Relaxed surfaces of ZrPtGe2 (P4/nmm)

Miller indices refer to the conventional cell with roughly a = 3.9 Å, c = 9.1 Å. A slab's termination, or an adsorbate's site, needn't be the most stable one. Unless it was free, the lattice is the bulk crystal's, which may come from another functional.

A (001) slab (8 Ge, 4 Pt and 4 Zr atoms), relaxed in r2SCAN with the first 7 atoms held:
16
Lattice="3.8869 0 0 0 3.8869 0 0 0 31.2629" pbc="T T F"
Pt 2.915 0.972 12.107
Pt 0.972 2.915 12.107
Ge 0.972 0.972 13.837
Zr 2.915 2.915 14.548
Ge 2.915 0.972 16.715
Ge 0.972 2.915 16.715
Zr 0.972 0.972 18.881
Ge 2.915 0.972 7.502
Ge 0.972 2.915 7.502
Zr 0.972 0.972 9.782
Ge 2.915 2.915 10.246
Ge 2.915 2.915 19.452
Pt 2.915 0.972 21.234
Pt 0.972 2.915 21.234
Zr 2.915 2.915 23.324
Ge 0.972 0.972 23.407

A (112) slab (20 Ge, 10 Pt and 10 Zr atoms), relaxed in r2SCAN:
40
Lattice="5.497 0 0 0 10.7296 0 0 0 25.0294" pbc="T T F"
Ge 0 10.113 7.342
Ge 1.439 2.571 7.824
Ge 4.058 2.571 7.824
Ge 0 5.979 7.801
Pt 1.384 8.079 7.784
Pt 4.113 8.079 7.784
Zr 2.748 0.012 7.952
Zr 2.748 5.304 7.973
Ge 2.748 8.722 9.832
Ge 1.357 1.191 10.129
Ge 4.14 1.191 10.129
Zr 0 3.814 10.082
Pt 1.366 6.517 10.133
Pt 4.131 6.517 10.133
Zr 0 9.266 10.241
Ge 2.748 4.235 10.468
Ge 0 7.32 12.258
Zr 2.748 2.309 12.507
Pt 1.37 5.097 12.515
Pt 4.127 5.097 12.515
Zr 2.748 7.885 12.523
Ge 1.403 10.462 12.515
Ge 4.094 10.462 12.515
Ge 0 2.874 12.771
Ge 2.748 5.959 14.562
Zr 0 0.928 14.789
Pt 1.366 3.677 14.896
Pt 4.131 3.677 14.896
Zr 0 6.381 14.947
Ge 1.357 9.003 14.9
Ge 4.14 9.003 14.9
Ge 2.748 1.473 15.198
Zr 2.748 4.891 17.057
Zr 2.748 10.182 17.078
Pt 1.384 2.115 17.246
Pt 4.113 2.115 17.246
Ge 0 4.216 17.229
Ge 1.439 7.623 17.205
Ge 4.058 7.623 17.205
Ge 0 0.082 17.687

A (102) slab (16 Ge, 8 Pt and 8 Zr atoms), relaxed in r2SCAN:
32
Lattice="3.8869 0 0 0 12.0557 0 0 0 25.3981" pbc="T T F"
Ge 2.915 11.59 7.132
Ge 0.972 4.087 7.566
Ge 0.972 7.859 7.739
Zr 0.972 1.336 7.78
Pt 0.972 10.424 7.798
Ge 2.915 3.028 8.954
Zr 2.915 5.927 8.984
Pt 2.915 8.901 8.958
Pt 0.972 7.614 10.391
Ge 0.972 1.61 10.529
Zr 0.972 10.761 10.572
Ge 0.972 5.027 10.844
Ge 2.915 8.972 11.509
Ge 2.915 0.406 11.918
Pt 2.915 6.4 11.925
Zr 2.915 3.285 11.973
Zr 0.972 8.294 13.425
Pt 0.972 5.179 13.473
Ge 0.972 11.174 13.481
Ge 0.972 2.608 13.889
Ge 2.915 6.553 14.554
Zr 2.915 0.819 14.826
Ge 2.915 9.969 14.869
Pt 2.915 3.966 15.007
Pt 0.972 2.679 16.44
Zr 0.972 5.653 16.414
Ge 0.972 8.552 16.444
Pt 2.915 1.156 17.6
Zr 2.915 10.243 17.618
Ge 2.915 3.72 17.659
Ge 2.915 7.492 17.832
Ge 0.972 12.045 18.266

A (113) slab (48 Ge, 24 Pt and 24 Zr atoms), relaxed in r2SCAN:
96
Lattice="5.497 0 0 0 24.7302 0 0 0 27.2891" pbc="T T F"
Ge 1.276 1.875 7.664
Ge 4.221 1.875 7.664
Ge 0 4.942 8.14
Zr 2.748 4.364 8.193
Ge 2.748 17.356 8.172
Zr 0 17.097 8.288
Pt 1.383 7.035 8.548
Pt 4.113 7.035 8.548
Ge 0 9.133 8.464
Pt 1.385 19.508 8.566
Pt 4.112 19.508 8.566
Ge 2.748 21.658 8.591
Zr 2.748 9.583 9.192
Zr 0 22.04 9.225
Ge 1.379 24.615 9.34
Ge 4.118 24.615 9.34
Ge 1.407 12.181 9.475
Ge 4.09 12.181 9.475
Zr 2.748 14.81 10.106
Zr 0 2.483 10.216
Ge 0 15.036 10.223
Ge 2.748 2.781 10.444
Pt 1.368 5.071 10.577
Pt 4.129 5.071 10.577
Pt 1.382 17.454 10.602
Pt 4.115 17.454 10.602
Ge 2.748 7.297 10.699
Ge 0 19.702 10.717
Zr 0 7.75 11.174
Zr 2.748 20.094 11.181
Ge 1.36 10.379 11.527
Ge 4.137 10.379 11.527
Ge 1.393 22.695 11.598
Ge 4.104 22.695 11.598
Zr 2.748 0.479 12.007
Zr 0 12.888 12.134
Ge 0 0.907 12.434
Ge 2.748 13.3 12.451
Pt 1.372 15.548 12.579
Pt 4.125 15.548 12.579
Pt 1.374 3.251 12.68
Pt 4.123 3.251 12.68
Ge 0 5.463 12.804
Ge 2.748 17.833 12.831
Zr 2.748 5.922 13.167
Zr 0 18.267 13.183
Ge 1.388 8.474 13.636
Ge 4.109 8.474 13.636
Ge 1.36 20.826 13.653
Ge 4.137 20.826 13.653
Zr 2.748 11.033 14.107
Zr 0 23.378 14.122
Ge 0 11.467 14.458
Ge 2.748 23.837 14.486
Pt 1.375 1.318 14.609
Pt 4.122 1.318 14.609
Pt 1.377 13.751 14.71
Pt 4.12 13.751 14.71
Ge 0 16 14.838
Ge 2.748 3.662 14.855
Zr 2.748 16.412 15.155
Zr 0 4.091 15.282
Ge 1.356 6.605 15.691
Ge 4.141 6.605 15.691
Ge 1.388 18.921 15.762
Ge 4.109 18.921 15.762
Zr 0 9.205 16.108
Zr 2.748 21.55 16.115
Ge 2.748 9.598 16.572
Ge 0 22.003 16.59
Pt 1.366 11.846 16.687
Pt 4.131 11.846 16.687
Pt 1.38 24.229 16.712
Pt 4.117 24.229 16.712
Ge 0 1.788 16.845
Zr 2.748 2.087 17.073
Ge 2.748 14.263 17.066
Zr 0 14.489 17.183
Ge 1.342 17.119 17.814
Ge 4.155 17.119 17.814
Ge 1.369 4.685 17.949
Ge 4.128 4.685 17.949
Zr 2.748 7.259 18.064
Zr 0 19.717 18.097
Ge 0 7.642 18.698
Pt 1.364 9.792 18.723
Pt 4.133 9.792 18.723
Pt 1.365 22.265 18.741
Pt 4.132 22.265 18.741
Ge 2.748 20.166 18.825
Zr 2.748 12.203 19.001
Zr 0 0.206 19.096
Ge 0 11.944 19.117
Ge 2.748 24.358 19.15
Ge 1.473 2.695 19.625
Ge 4.024 2.695 19.625

A (111) slab (32 Ge, 16 Pt and 16 Zr atoms), relaxed in r2SCAN:
64
Lattice="5.497 0 0 0 19.2315 0 0 0 25.5352" pbc="T T F"
Ge 2.748 10.004 7.82
Ge 1.367 3.574 7.873
Ge 4.13 3.574 7.873
Ge 0 0.607 7.996
Zr 0 10.523 8.325
Zr 2.748 1.226 8.398
Pt 1.378 8.1 8.768
Pt 4.119 8.1 8.768
Pt 1.385 17.901 8.816
Pt 4.112 17.901 8.816
Ge 2.748 5.975 9.04
Ge 0 15.839 9.261
Zr 0 5.484 9.408
Zr 2.748 15.193 9.583
Ge 1.388 12.519 9.895
Ge 4.109 12.519 9.895
Ge 1.36 2.86 10.354
Ge 4.137 2.86 10.354
Ge 0 9.275 10.655
Ge 2.748 18.955 10.717
Zr 2.748 9.894 10.851
Zr 0 0.379 10.959
Pt 1.388 7.159 11.399
Pt 4.109 7.159 11.399
Pt 1.359 16.878 11.437
Pt 4.138 16.878 11.437
Zr 0 14.237 11.99
Zr 2.748 4.639 12.124
Ge 2.748 14.764 12.233
Ge 0 5.202 12.295
Ge 1.36 11.72 12.531
Ge 4.137 11.72 12.531
Ge 1.389 2.012 13.005
Ge 4.108 2.012 13.005
Ge 2.748 8.53 13.241
Ge 0 18.199 13.303
Zr 0 9.093 13.412
Zr 2.748 18.727 13.545
Pt 1.36 6.574 14.136
Pt 4.137 6.574 14.136
Pt 1.39 16.085 14.098
Pt 4.107 16.085 14.098
Zr 2.748 13.353 14.576
Zr 0 3.838 14.685
Ge 0 14.009 14.819
Ge 2.748 4.457 14.88
Ge 1.388 10.872 15.182
Ge 4.109 10.872 15.182
Ge 1.361 1.213 15.64
Ge 4.136 1.213 15.64
Zr 0 17.771 15.952
Zr 2.748 8.249 16.128
Ge 2.748 17.124 16.274
Ge 0 7.757 16.495
Pt 1.364 15.063 16.72
Pt 4.133 15.063 16.72
Pt 1.37 5.632 16.767
Pt 4.127 5.632 16.767
Zr 0 12.507 17.137
Zr 2.748 3.209 17.211
Ge 2.748 13.125 17.539
Ge 0 3.728 17.715
Ge 1.381 10.158 17.663
Ge 4.115 10.158 17.663

A (103) slab (20 Ge, 10 Pt and 10 Zr atoms), relaxed in r2SCAN:
40
Lattice="3.8869 0 0 0 14.8621 0 0 0 26.1492" pbc="T T F"
Ge 0.972 4.106 7.422
Ge 2.915 7.948 7.716
Ge 2.915 14.165 7.919
Pt 0.972 6.626 7.958
Zr 2.915 2.103 8.348
Zr 0.972 9.651 8.54
Ge 0.972 12.487 8.63
Pt 2.915 4.939 8.823
Ge 0.972 0.681 9.764
Pt 0.972 3.4 9.987
Ge 2.915 10.875 10.148
Zr 0.972 6.46 10.755
Zr 2.915 13.684 10.765
Pt 2.915 1.928 11.244
Ge 0.972 9.352 11.268
Ge 2.915 4.557 11.361
Pt 0.972 0.371 12.441
Ge 0.972 12.548 12.371
Ge 2.915 7.77 12.473
Zr 0.972 3.471 13.057
Zr 2.915 10.618 13.092
Ge 0.972 6.319 13.676
Pt 2.915 13.719 13.708
Ge 2.915 1.541 13.779
Ge 0.972 9.532 14.788
Ge 2.915 4.738 14.881
Pt 0.972 12.161 14.905
Zr 0.972 0.405 15.384
Zr 2.915 7.63 15.394
Ge 0.972 3.214 16.002
Pt 2.915 10.689 16.162
Ge 2.915 13.409 16.385
Pt 0.972 9.15 17.327
Ge 2.915 1.602 17.519
Zr 2.915 4.439 17.609
Zr 0.972 11.987 17.801
Pt 2.915 7.464 18.191
Ge 0.972 14.787 18.23
Ge 0.972 6.141 18.433
Ge 2.915 9.983 18.727

A (001) slab (32 Ge, 16 Pt and 16 Zr atoms), relaxed in r2SCAN:
64
Lattice="3.8869 0 0 0 15.5477 0 0 0 33.4291" pbc="T T F"
Ge 0.972 5.51 7.393
Ge 2.915 14.617 7.54
Ge 0.972 0.66 7.935
Ge 2.915 4.123 7.949
Ge 2.915 12.526 8.791
Zr 0.972 2.866 9.677
Zr 0.972 6.762 9.925
Zr 0.972 10.911 9.989
Zr 0.972 14.246 9.966
Ge 2.915 8.791 10.231
Ge 2.915 0.878 10.287
Ge 2.915 4.855 10.497
Pt 0.972 0.98 12.069
Pt 2.915 2.906 12.115
Pt 0.972 8.771 12.105
Pt 2.915 10.726 12.082
Pt 0.972 12.614 12.145
Pt 2.915 14.549 12.103
Pt 0.972 4.86 12.178
Pt 2.915 6.832 12.189
Ge 0.972 2.883 13.87
Ge 0.972 6.815 13.935
Ge 0.972 10.693 13.923
Ge 0.972 14.593 13.864
Zr 2.915 0.95 14.545
Zr 2.915 4.871 14.539
Zr 2.915 8.784 14.482
Zr 2.915 12.626 14.481
Ge 0.972 0.972 16.715
Ge 2.915 2.892 16.719
Ge 0.972 4.848 16.721
Ge 2.915 6.813 16.708
Ge 0.972 8.769 16.711
Ge 2.915 10.689 16.714
Ge 0.972 12.634 16.719
Ge 2.915 14.574 16.71
Zr 0.972 2.876 18.947
Zr 0.972 6.79 18.891
Zr 0.972 10.711 18.884
Zr 0.972 14.583 18.948
Ge 2.915 0.968 19.506
Ge 2.915 4.846 19.494
Ge 2.915 8.778 19.559
Ge 2.915 12.616 19.565
Pt 0.972 4.829 21.24
Pt 0.972 0.935 21.347
Pt 2.915 2.89 21.324
Pt 2.915 6.801 21.251
Pt 0.972 8.755 21.314
Pt 0.972 12.66 21.326
Pt 2.915 14.595 21.284
Pt 2.915 10.681 21.36
Ge 0.972 6.806 22.932
Ge 0.972 10.783 23.143
Ge 0.972 2.87 23.198
Zr 2.915 0.75 23.44
Zr 2.915 4.899 23.504
Zr 2.915 12.962 23.463
Zr 2.915 8.794 23.752
Ge 0.972 14.682 24.638
Ge 0.972 7.538 25.48
Ge 2.915 11.001 25.495
Ge 0.972 12.592 25.889
Ge 2.915 6.151 26.037
